Relaxed structures from a DFT study of C (P63/mmc)

They can include metastable forms and reference structures, such as a clean host or a free molecule. Learned potentials proposed many of the starting structures, and made any amorphous part.

A crystal (C4), relaxed in rev-vdW-DF2:
{"group": "P6_3/mmc", "cell": {"a": 2.464, "c": 6.683}, "sites": [["C", "2b", 0, 0, 0.25], ["C", "2c", "1/3", "2/3", 0.25]]}

A crystal (C4), relaxed in r2SCAN+rVV10:
{"group": "P6_3/mmc", "cell": {"a": 2.455, "c": 6.68}, "sites": [["C", "2b", 0, 0, 0.25], ["C", "2c", "1/3", "2/3", 0.25]]}

A crystal (C4), relaxed in optB88-vdW:
{"group": "P6_3/mmc", "cell": {"a": 2.464, "c": 6.724}, "sites": [["C", "2b", 0, 0, 0.25], ["C", "2c", "1/3", "2/3", 0.25]]}

A crystal (C4), relaxed in RPBE:
{"group": "P6_3/mmc", "cell": {"a": 2.477, "c": 9.808}, "sites": [["C", "2b", 0, 0, 0.25], ["C", "2c", "1/3", "2/3", 0.25]]}
